Relaxed surfaces of Sr3Nb4O12 (Im-3)

Miller indices refer to the conventional cell with roughly a = 8.1 Å. A slab's termination, or an adsorbate's site, needn't be the most stable one. Unless it was free, the lattice is the bulk crystal's, which may come from another functional.

A (100) slab (8 Nb, 24 O and 6 Sr atoms), relaxed in RPBE with the first 19 atoms held:
38
Lattice="8.1028 0 0 0 8.1028 0 0 0 21.5639" pbc="T T F"
O 4.051 2.022 9.639
O 4.051 6.081 9.639
O 2.113 0 9.73
O 5.99 0 9.73
Nb 2.026 2.026 9.726
Nb 6.077 2.026 9.726
O 1.939 4.051 9.722
O 6.164 4.051 9.722
Nb 2.026 6.077 9.726
Nb 6.077 6.077 9.726
O 0 2.03 9.813
O 0 6.073 9.813
Sr 0 0 11.751
Sr 4.051 0 11.751
O 2.022 1.939 11.751
O 6.081 1.939 11.751
Sr 0 4.051 11.751
O 2.022 6.164 11.751
O 6.081 6.164 11.751
O 2.121 2.196 7.799
O 5.982 2.196 7.799
O 2.121 5.907 7.799
O 5.982 5.907 7.799
Sr 4.051 0 7.889
Sr 0 4.051 7.869
Sr 4.051 4.051 7.982
O 0 2.023 13.71
Nb 2.054 2.045 13.676
Nb 6.049 2.045 13.676
O 0 6.08 13.71
Nb 2.054 6.058 13.676
Nb 6.049 6.058 13.676
O 2.015 0 13.781
O 6.088 0 13.781
O 4.051 1.977 13.831
O 1.977 4.051 13.792
O 6.126 4.051 13.792
O 4.051 6.125 13.831

A (100) slab (8 Nb, 24 O and 6 Sr atoms), relaxed in RPBE with the first 19 atoms held:
38
Lattice="8.1028 0 0 0 8.1028 0 0 0 21.5639" pbc="T T F"
O 2.121 2.196 6.549
O 5.982 2.196 6.549
O 2.121 5.907 6.549
O 5.982 5.907 6.549
Sr 4.051 0 6.639
Sr 0 4.051 6.619
Sr 4.051 4.051 6.732
O 4.051 2.022 8.389
O 4.051 6.081 8.389
O 2.113 0 8.48
O 5.99 0 8.48
Nb 2.026 2.026 8.476
Nb 6.077 2.026 8.476
O 1.939 4.051 8.472
O 6.164 4.051 8.472
Nb 2.026 6.077 8.476
Nb 6.077 6.077 8.476
O 0 2.03 8.563
O 0 6.073 8.563
O 2.033 1.966 10.591
O 6.07 1.966 10.591
O 2.033 6.137 10.591
O 6.07 6.137 10.591
Sr 0 0 10.71
Sr 4.051 0 10.687
Sr 0 4.051 10.652
O 0 2.025 12.541
Nb 2.059 2.054 12.5
Nb 6.044 2.054 12.5
Nb 2.059 6.049 12.5
Nb 6.044 6.049 12.5
O 0 6.078 12.541
O 2.017 0 12.598
O 6.085 0 12.598
O 1.978 4.051 12.648
O 6.125 4.051 12.648
O 4.051 1.977 12.677
O 4.051 6.125 12.677

A (100) slab (8 Nb, 24 O and 6 Sr atoms), relaxed in RPBE with the first 19 atoms held:
38
Lattice="8.1028 0 0 0 8.1028 0 0 0 21.5639" pbc="T T F"
O 2.015 0 6.533
O 6.088 0 6.533
O 4.051 1.977 6.483
O 1.977 4.051 6.522
O 6.126 4.051 6.522
O 4.051 6.125 6.483
O 0 2.023 6.604
Nb 2.054 2.045 6.638
Nb 6.049 2.045 6.638
O 0 6.08 6.604
Nb 2.054 6.058 6.638
Nb 6.049 6.058 6.638
Sr 0 0 8.563
Sr 4.051 0 8.563
O 2.022 1.939 8.563
O 6.081 1.939 8.563
Sr 0 4.051 8.563
O 2.022 6.164 8.563
O 6.081 6.164 8.563
O 1.938 4.051 10.537
O 6.165 4.051 10.537
O 0 2.049 10.596
O 4.051 1.979 10.617
O 0 6.054 10.596
O 4.051 6.123 10.617
O 2.095 0 10.67
O 6.008 0 10.67
Nb 2.023 2.029 10.703
Nb 6.08 2.029 10.703
Nb 2.023 6.074 10.703
Nb 6.08 6.074 10.703
Sr 4.051 4.051 12.349
Sr 4.051 0 12.444
Sr 0 4.051 12.47
O 2.165 2.245 12.601
O 5.938 2.245 12.601
O 2.165 5.858 12.601
O 5.938 5.858 12.601

A (100) slab with H added as an adsorbate (1 H, 8 Nb, 24 O and 6 Sr atoms), relaxed in RPBE with the first 19 atoms held:
39
Lattice="8.1028 0 0 0 8.1028 0 0 0 21.5639" pbc="T T F"
O 2.121 2.196 6.549
O 5.982 2.196 6.549
O 2.121 5.907 6.549
O 5.982 5.907 6.549
Sr 4.051 0 6.639
Sr 0 4.051 6.619
Sr 4.051 4.051 6.732
O 4.051 2.022 8.389
O 4.051 6.081 8.389
O 2.113 0 8.48
O 5.99 0 8.48
Nb 2.026 2.026 8.476
Nb 6.077 2.026 8.476
O 1.939 4.051 8.472
O 6.164 4.051 8.472
Nb 2.026 6.077 8.476
Nb 6.077 6.077 8.476
O 0 2.03 8.563
O 0 6.073 8.563
O 6.113 1.91 10.617
O 2.082 1.981 10.579
Sr 8.047 4.068 10.633
O 2.034 6.141 10.571
O 6.055 6.097 10.579
Sr 4.046 0.061 10.665
Sr 8.042 0.058 10.691
O 0.045 2.075 12.473
Nb 1.958 2.069 12.474
Nb 2.051 6.059 12.471
O 8.082 6.102 12.496
Nb 6.028 6.156 12.48
O 6.032 8.056 12.545
O 2.004 0.026 12.551
O 1.957 4.08 12.601
O 4.024 6.141 12.643
Nb 5.91 2.199 12.655
O 6.097 4.081 12.736
O 4.026 2.023 12.765
H 6.387 1.748 14.342

A (100) slab with H added as an adsorbate (1 H, 8 Nb, 24 O and 6 Sr atoms), relaxed in RPBE with the first 19 atoms held:
39
Lattice="8.1028 0 0 0 8.1028 0 0 0 21.5639" pbc="T T F"
O 2.015 0 6.533
O 6.088 0 6.533
O 4.051 1.977 6.483
O 1.977 4.051 6.522
O 6.126 4.051 6.522
O 4.051 6.125 6.483
O 0 2.023 6.604
Nb 2.054 2.045 6.638
Nb 6.049 2.045 6.638
O 0 6.08 6.604
Nb 2.054 6.058 6.638
Nb 6.049 6.058 6.638
Sr 0 0 8.563
Sr 4.051 0 8.563
O 2.022 1.939 8.563
O 6.081 1.939 8.563
Sr 0 4.051 8.563
O 2.022 6.164 8.563
O 6.081 6.164 8.563
O 0 1.923 10.437
O 1.849 4.063 10.455
O 6.254 4.063 10.456
O 4.052 6.061 10.548
O 0 6.118 10.648
O 2.179 0.004 10.711
O 5.924 0.005 10.711
Nb 2.064 6.022 10.749
Nb 6.039 6.023 10.75
Nb 1.991 2.032 10.764
Nb 6.111 2.033 10.764
O 4.051 2.084 10.882
O 1.832 2.4 12.569
O 6.27 2.401 12.569
Sr 0 4.15 12.561
O 2.223 5.792 12.612
O 5.88 5.792 12.613
Sr 4.051 7.977 12.688
Sr 4.051 3.671 12.922
H 4.052 1.64 14.304

A (100) slab (12 Nb, 36 O and 9 Sr atoms), relaxed in r2SCAN with the first 19 atoms held:
57
Lattice="7.9941 0 0 0 7.9941 0 0 0 25.521" pbc="T T F"
Sr 0 0 11.697
Sr 3.997 0 11.697
O 2.032 1.87 11.697
O 5.962 1.87 11.697
Sr 0 3.997 11.697
O 2.032 6.124 11.697
O 5.962 6.124 11.697
O 0 1.965 13.567
O 0 6.029 13.567
O 2.127 0 13.729
O 5.867 0 13.729
Nb 1.999 1.999 13.696
Nb 5.996 1.999 13.696
O 1.87 3.997 13.662
O 6.124 3.997 13.662
Nb 1.999 5.996 13.696
Nb 5.996 5.996 13.696
O 3.997 2.032 13.824
O 3.997 5.962 13.824
O 2.124 2.257 7.77
O 5.87 2.257 7.77
O 2.124 5.737 7.77
O 5.87 5.737 7.77
Sr 3.997 0 7.895
Sr 0 3.997 7.869
Sr 3.997 3.997 7.991
O 2.061 0 9.615
O 5.933 0 9.615
O 3.997 1.934 9.69
Nb 1.996 2.002 9.656
Nb 5.998 2.002 9.656
Nb 1.996 5.993 9.656
Nb 5.998 5.993 9.656
O 3.997 6.06 9.69
O 0 2.026 9.768
O 1.909 3.997 9.831
O 6.085 3.997 9.831
O 0 5.968 9.768
Sr 3.997 0 15.748
O 1.951 2.077 15.72
O 6.043 2.077 15.72
O 1.951 5.917 15.72
O 6.043 5.917 15.72
Sr 0 3.997 15.762
Sr 3.997 3.997 15.782
Nb 1.966 1.978 17.61
O 3.997 2.006 17.606
Nb 6.028 1.978 17.61
Nb 1.966 6.016 17.61
O 3.997 5.988 17.606
Nb 6.028 6.016 17.61
O 2.061 0 17.726
O 5.933 0 17.726
O 2.021 3.997 17.704
O 5.973 3.997 17.704
O 0 2.064 17.8
O 0 5.93 17.8

A (310) slab (20 Nb, 60 O and 15 Sr atoms), relaxed in r2SCAN with the first 34 atoms held:
95
Lattice="7.9941 0 0 -3.997 12.6397 0 0 0 27.9284" pbc="T T F"
O 0 12.528 11.93
Nb 1.999 0 12.002
Nb 5.996 0 12.002
Sr 0 6.32 12.002
Sr 3.997 6.32 12.002
O 0 0.111 12.074
O -1.87 8.247 12.645
O 1.87 8.247 12.645
O 2.032 1.855 12.756
O 5.962 1.855 12.756
O 0 3.66 13.257
Nb 1.999 3.792 13.266
Nb 5.996 3.792 13.266
O 3.997 3.924 13.275
Sr 0 10.112 13.266
O 1.965 5.728 13.776
O 6.029 5.728 13.776
O -1.87 11.976 13.888
O 1.87 11.976 13.888
Sr 0 1.264 14.53
Sr 3.997 1.264 14.53
O 3.997 7.473 14.458
Nb -1.999 7.584 14.53
Nb 1.999 7.584 14.53
O 0 7.695 14.602
O 2.127 3.192 15.173
O 5.867 3.192 15.173
O -2.032 9.439 15.284
O 2.032 9.439 15.284
Sr 3.997 5.056 15.794
O 0 11.243 15.785
Nb -1.999 11.376 15.794
Nb 1.999 11.376 15.794
O 3.997 11.508 15.803
O -2.023 12.357 7.703
O 2.023 12.357 7.703
Nb 2.031 1.415 8.403
O 3.997 1.399 8.359
Nb 5.963 1.415 8.403
O 0 1.552 8.413
O 2.039 3.475 8.365
O 5.955 3.475 8.365
Sr 3.997 7.699 8.504
O -2.298 9.455 8.855
O 2.298 9.455 8.855
Sr 0 11.242 8.866
Sr 3.997 11.42 9.086
O 3.997 5.314 9.392
Nb 1.991 4.971 9.525
Nb 6.003 4.971 9.525
O 0 4.949 9.605
O -1.934 6.915 10.027
O 1.934 6.915 10.027
O 1.921 0.932 10.208
O 6.073 0.932 10.208
Nb -2.003 8.933 10.659
Nb 2.003 8.933 10.659
O 0 9.045 10.688
O 3.997 8.613 10.826
Sr 0 2.501 10.873
O -2.071 10.835 11.18
O 2.071 10.835 11.18
O 2.014 4.366 11.314
O 5.98 4.366 11.314
O 2.012 0.682 16.325
O 5.982 0.682 16.325
O -2.094 7.02 16.44
O 2.094 7.02 16.44
O 0 2.451 16.878
Sr 0 8.657 16.98
Sr 3.997 8.729 16.951
Nb 1.994 2.532 17.096
Nb 6 2.532 17.096
O 3.997 2.602 17.171
O 2.002 4.449 17.593
O 5.992 4.449 17.593
O -2.098 10.851 17.762
O 2.098 10.851 17.762
Sr 0 0.155 18.208
O 3.997 6.263 18.248
O 0 6.408 18.347
Nb 1.997 6.245 18.455
Nb 5.997 6.245 18.455
O 1.724 2.049 18.924
O 6.27 2.049 18.924
O -2.104 8.248 19.003
O 2.104 8.248 19.003
Sr 0 3.872 19.403
Sr 3.997 3.801 19.473
Nb -1.994 10.039 19.47
Nb 1.994 10.039 19.47
O 0 10.164 19.671
O 3.997 10.433 19.757
O 2.033 5.298 20.041
O 5.961 5.298 20.041

A (301) slab (20 Nb, 60 O and 15 Sr atoms), relaxed in r2SCAN with the first 34 atoms held:
95
Lattice="7.9941 0 0 3.997 12.6397 0 0 0 28.0307" pbc="T T F"
O 3.997 8.92 11.972
Sr 7.994 2.528 12.083
Nb 5.996 8.848 12.083
Nb 9.993 8.848 12.083
O 7.994 8.776 12.195
O 6.124 10.733 12.747
O 9.864 10.733 12.747
O 2.032 4.546 12.756
O 5.962 4.546 12.756
O 7.994 0.009 13.215
Nb 1.999 0 13.347
Nb 5.996 0 13.347
Sr 3.997 6.32 13.347
Sr 7.994 6.32 13.347
O 7.994 12.631 13.48
O 1.87 1.906 13.948
O 6.124 1.906 13.948
O 5.962 8.094 13.939
O 10.026 8.094 13.939
O 7.994 3.864 14.5
Nb 1.999 3.792 14.611
Nb 5.996 3.792 14.611
Sr 7.994 10.112 14.611
O 3.997 3.72 14.723
O 2.127 5.677 15.275
O 5.867 5.677 15.275
O 5.962 12.13 15.284
O 10.026 12.13 15.284
O 7.994 7.593 15.743
Sr 3.997 1.264 15.875
Sr 7.994 1.264 15.875
Nb 5.996 7.584 15.875
Nb 9.993 7.584 15.875
O 3.997 7.575 16.008
O 1.931 2.328 7.874
O 6.063 2.328 7.874
O 7.994 10.044 8.11
O 3.997 9.778 8.218
Sr 7.994 3.881 8.414
Nb 6.025 10.211 8.397
Nb 9.963 10.211 8.397
Sr 3.997 3.715 8.47
O 5.917 12.014 8.776
O 10.071 12.014 8.776
O 2.153 5.447 8.914
O 5.841 5.447 8.914
Nb 1.989 1.344 9.432
Nb 6.005 1.344 9.432
O 3.997 1.241 9.51
O 7.994 1.22 9.701
Sr 3.997 7.451 9.678
O 6.02 9.499 10.151
O 9.968 9.499 10.151
O 1.905 3.105 10.37
O 6.089 3.105 10.37
O 3.997 5.044 10.83
Nb 2.009 5.053 10.778
Nb 5.985 5.053 10.778
O 7.994 5.044 10.871
Sr 3.997 11.473 10.918
Sr 7.994 11.556 10.896
O 2.009 0.446 11.405
O 5.985 0.446 11.405
O 5.859 6.95 11.413
O 10.129 6.95 11.413
O 1.878 3.071 16.524
O 6.116 3.071 16.524
O 6.067 9.467 16.514
O 9.921 9.467 16.514
Sr 3.997 5.108 17.027
O 7.994 11.381 17.047
O 3.997 11.558 17.12
Nb 6.007 11.296 17.209
Nb 9.982 11.296 17.209
O 6.021 6.837 17.756
O 9.967 6.837 17.756
O 2.04 0.628 18.015
O 5.954 0.628 18.015
O 3.997 2.633 18.182
Nb 1.994 2.58 18.347
Nb 6 2.58 18.347
O 7.994 2.263 18.564
Sr 3.997 8.726 18.791
O 5.769 10.629 18.981
O 10.219 10.629 18.981
Sr 7.994 8.948 19.243
O 1.997 4.133 19.445
O 5.997 4.133 19.445
O 3.997 6.078 19.402
Sr 3.997 12.465 19.389
Nb 1.96 6.186 19.517
Nb 6.034 6.186 19.517
O 7.994 6.184 19.631
O 5.944 7.816 20.349
O 10.044 7.816 20.349

A (211) slab (16 Nb, 48 O and 12 Sr atoms), relaxed in r2SCAN with the first 29 atoms held:
76
Lattice="6.9231 0 0 0 11.3053 0 0 0 29.1245" pbc="T T F"
Sr 2.308 2.826 12.529
Nb 5.769 2.826 12.529
O 2.363 5.767 12.49
Sr 2.308 8.479 12.529
Nb 5.769 8.479 12.529
O 2.253 11.191 12.568
O 4.56 4.263 13.227
O 4.522 1.504 13.37
O 4.56 7.157 13.425
O 4.709 9.916 13.436
O 0.093 8.546 14.095
Sr 0 0 14.161
Nb 3.462 0 14.161
O 6.83 2.759 14.227
Nb 3.462 5.653 14.161
O 2.214 1.39 14.886
O 2.363 4.149 14.897
O 2.401 9.801 14.952
O 2.363 7.042 15.095
O 4.67 0.114 15.754
Nb 1.154 2.826 15.793
Sr 4.615 2.826 15.793
O 4.56 5.538 15.832
Nb 1.154 8.479 15.793
Sr 4.615 8.479 15.793
O 6.868 9.916 16.49
O 6.83 7.157 16.634
O 6.868 1.504 16.688
O 0.093 4.263 16.7
O 4.518 2.799 7.981
O 4.85 9.871 8.626
O 4.348 7.23 8.661
Sr 6.822 8.381 9.145
Sr 6.756 2.913 9.185
Nb 3.639 8.786 9.324
O 6.843 0.463 9.355
Nb 3.448 2.815 9.408
O 6.752 5.451 9.414
O 1.968 9.861 9.624
O 2.448 4.369 9.852
O 2.259 1.513 10.043
O 2.026 7.207 10.13
Sr 4.506 5.849 10.73
Nb 0.978 11.285 10.696
O 4.729 2.981 10.76
Nb 1.057 5.714 10.805
O 4.366 8.502 11.07
O 0.02 9.743 11.521
O 0.204 4.013 11.65
O 6.697 6.983 11.619
O 0.045 1.336 11.884
Sr 2.327 5.704 17.296
O 2.419 2.861 17.354
Nb 5.72 5.649 17.428
Nb 5.791 11.288 17.386
O 2.223 8.395 17.503
O 4.655 9.81 18.047
O 4.496 7.034 18.187
O 4.628 4.117 18.293
O 4.741 1.358 18.472
Sr 6.832 2.943 18.918
Sr 0.127 8.515 18.96
O 0.077 11.034 19.01
Nb 3.341 2.657 19.06
O 0.044 5.722 19.127
Nb 3.607 8.554 19.185
O 2.184 4.061 19.895
O 2.532 10.044 19.987
O 2.285 7.243 20.05
Nb 1.521 0.431 20.217
O 4.978 8.752 20.406
O 3.13 1.496 20.646
Nb 1.342 5.664 20.551
Sr 5.011 11.221 20.707
O 0.154 1.298 21.08
O 0.624 5.605 22.118

A (110) slab (8 Nb, 24 O and 6 Sr atoms), relaxed in r2SCAN with the first 15 atoms held:
38
Lattice="6.9231 0 0 -2.3077 6.5271 0 0 0 26.591" pbc="T T F"
O 4.67 1.593 11.734
Sr 0 0 11.849
Nb 3.462 0 11.849
Nb -1.154 3.264 11.849
O -0.055 4.934 11.963
O -0.055 2.329 13.238
O 2.401 5.802 13.238
O 2.401 0.791 13.353
O 4.67 4 13.353
O -2.214 6.461 14.608
Nb 1.154 1.632 14.675
Sr 4.615 1.632 14.675
O 2.214 3.33 14.742
Sr 0 4.895 14.675
Nb 3.462 4.895 14.675
O 2.485 0.75 7.979
O 4.737 3.934 7.979
O 2.003 3.479 8.714
O 6.815 0.076 9.039
Sr 4.689 1.58 9.033
Nb 1.291 1.617 9.067
Nb 3.521 4.771 9.067
Sr -0.066 4.942 9.053
O -0.209 2.627 10.164
O 2.069 5.849 10.164
O 2.074 0.861 10.623
O 4.495 4.285 10.623
O -0.243 2.494 15.917
O 2.183 5.924 15.917
O 2.221 1.032 16.209
O 4.382 4.089 16.209
O -0.064 4.941 17.233
Nb -1.034 3.178 17.483
Nb 1.275 6.443 17.483
Sr 2.299 3.27 17.56
O 4.389 1.792 17.693
O 0.144 2.64 18.69
O 2.174 5.511 18.69

A (301) slab (20 Nb, 60 O and 15 Sr atoms), relaxed in r2SCAN with the first 38 atoms held:
95
Lattice="7.9941 0 0 3.997 12.6397 0 0 0 27.4875" pbc="T T F"
O 1.965 3.038 11.42
O 6.029 3.038 11.42
O 6.124 9.49 11.429
O 9.864 9.49 11.429
O 7.994 11.448 11.981
Sr 3.997 5.056 12.092
Nb 5.996 11.376 12.092
Nb 9.993 11.376 12.092
O 3.997 11.304 12.204
O 1.87 0.621 12.756
O 6.124 0.621 12.756
O 6.029 7.074 12.765
O 9.959 7.074 12.765
O 3.997 2.537 13.224
Nb 1.999 2.528 13.356
Nb 5.996 2.528 13.356
Sr 3.997 8.848 13.356
Sr 7.994 8.848 13.356
O 7.994 2.519 13.489
O 6.029 10.622 13.948
O 9.959 10.622 13.948
O 2.127 4.434 13.957
O 5.867 4.434 13.957
O 3.997 6.392 14.509
Sr 0 0 14.62
Nb 1.999 6.32 14.62
Nb 5.996 6.32 14.62
O 7.994 6.248 14.732
O 2.032 2.018 15.293
O 5.962 2.018 15.293
O 6.124 8.205 15.284
O 9.864 8.205 15.284
O 3.997 10.121 15.752
Sr 3.997 3.792 15.884
Sr 7.994 3.792 15.884
Nb 5.996 10.112 15.884
Nb 9.993 10.112 15.884
O 7.994 10.103 16.017
O 6.258 11.03 7.607
O 9.73 11.03 7.607
O 2.079 4.874 7.864
O 5.915 4.874 7.864
O 7.994 0.17 8.224
Sr 7.994 6.208 8.332
Sr 3.997 6.429 8.414
Nb 5.966 12.581 8.407
Nb 10.022 12.581 8.407
O 3.997 0.23 8.556
O 1.951 2.026 8.849
O 6.043 2.026 8.849
O 6.215 7.937 8.909
O 9.773 7.937 8.909
Sr 7.994 9.902 9.05
Nb 2.006 3.841 9.38
Nb 5.988 3.841 9.38
O 7.994 3.985 9.547
O 3.997 3.784 9.696
O 5.89 12.18 10.241
O 10.098 12.18 10.241
O 2.211 5.689 10.378
O 5.783 5.689 10.378
Sr 7.994 1.485 10.743
Sr 3.997 1.385 10.785
Nb 6.021 7.582 10.754
Nb 9.968 7.582 10.754
O 7.994 7.551 10.879
O 3.997 7.68 10.871
O 2.065 5.579 16.48
O 5.93 5.579 16.48
O 5.895 11.999 16.541
O 10.093 11.999 16.541
Sr 7.994 7.57 16.917
O 7.994 1.282 17.085
O 3.997 1.446 17.113
Nb 1.982 1.267 17.246
Nb 6.012 1.267 17.246
O 5.994 9.57 17.911
O 9.994 9.57 17.911
O 1.973 3.202 17.962
O 6.021 3.202 17.962
O 7.994 5.256 18.27
Sr 3.997 11.124 18.344
Sr 7.994 11.352 18.27
Nb 2 5.214 18.4
Nb 5.994 5.214 18.4
O 3.997 4.906 18.499
O 2.291 0.515 18.958
O 5.703 0.515 18.958
Sr 3.997 2.429 19.398
Nb 5.955 8.191 19.376
Nb 10.033 8.191 19.376
O 7.994 8.422 19.433
O 3.997 8.617 19.567
O 2.055 6.364 19.956
O 5.939 6.364 19.956

A (321) slab (20 Nb, 60 O and 15 Sr atoms), relaxed in r2SCAN with the first 39 atoms held:
95
Lattice="6.9231 0 0 -2.3077 17.2692 0 0 0 27.5209" pbc="T T F"
O 2.253 8.68 11.749
Nb 1.154 4.317 11.861
Sr 4.615 4.317 11.861
Sr 0 12.952 11.861
Nb 3.462 12.952 11.861
O -2.253 17.224 11.973
O 0.093 2.691 12.353
O 4.522 7.014 12.447
O -0.055 15.608 12.412
O 2.253 11.484 12.491
O -0.093 5.545 12.835
Sr 2.308 1.234 12.929
Nb 5.769 1.234 12.929
Nb 1.154 9.868 12.929
O 2.401 14.191 13.023
O 2.363 4.129 13.447
O 0.055 8.252 13.368
O 4.709 12.722 13.411
O 2.214 17.045 13.505
O 4.56 2.513 13.886
Sr 2.308 6.784 13.998
Nb 5.769 6.784 13.998
Nb 1.154 15.419 13.998
Sr 4.615 15.419 13.998
O 0.055 11.056 14.11
O 2.253 9.44 14.548
O 0.093 13.793 14.49
O -0.093 0.847 14.584
O 4.56 5.317 14.627
O -0.093 16.647 14.972
Nb 3.462 3.701 15.066
Nb -1.154 12.335 15.066
Sr 2.308 12.335 15.066
O 4.709 8.024 15.16
O 2.363 2.085 15.505
O 0.093 6.554 15.548
O 4.522 10.878 15.642
O 2.363 15.23 15.584
O 4.56 13.614 16.022
O 2.292 13.779 7.489
O 4.551 2.096 8.446
O 4.486 10.907 8.384
Sr 4.486 13.345 8.638
Nb 1.067 13.605 8.785
O 0.054 12.028 8.86
O 0.171 9.145 9.007
O -0.263 14.845 9.299
O 4.428 16.681 9.307
Sr -0.146 1.988 9.633
Nb -1.137 10.318 9.604
Nb 3.468 1.772 9.83
Sr 2.341 10.392 9.824
O 4.544 6.164 9.882
O 2.193 0.416 10.138
O -0.029 4.407 10.349
O 4.565 8.928 10.257
O 2.167 13.205 10.251
Sr -0.093 7.061 10.467
Nb -1.408 16.104 10.601
O 4.616 11.864 10.746
O 2.504 3.169 10.751
Nb 3.579 7.335 10.887
O 4.761 1.658 11.201
O 4.6 14.482 11.165
O 2.165 5.994 11.332
O 0.041 10.473 11.312
Sr -0.034 9.272 15.927
Sr 4.714 0.629 16.023
Nb 3.449 9.24 16.116
Nb 1.275 0.584 16.316
O 2.416 4.859 16.35
O 4.709 3.148 16.571
O 2.355 7.577 16.707
O -0.189 11.975 16.76
O 4.486 16.45 16.781
O 2.07 10.435 17.049
Sr 4.542 6.326 17.13
Nb 1.028 6.037 17.193
Nb 3.629 14.723 17.221
O 0.236 1.962 17.377
O 2.232 13.218 17.483
O 2.628 0.502 17.552
O 4.701 9.063 17.796
Nb 6.134 3.587 17.9
Sr 2.669 2.962 18.226
O -0.07 7.364 18.231
Nb 1.357 11.663 18.275
Sr 4.676 11.851 18.363
O 0.813 4.587 18.513
O 4.426 14.257 18.743
O 4.762 4.237 18.923
Nb -0.927 8.806 19.199
O -0.177 10.613 19.17
O 2.561 11.494 19.568
O 5.184 8.284 20.62
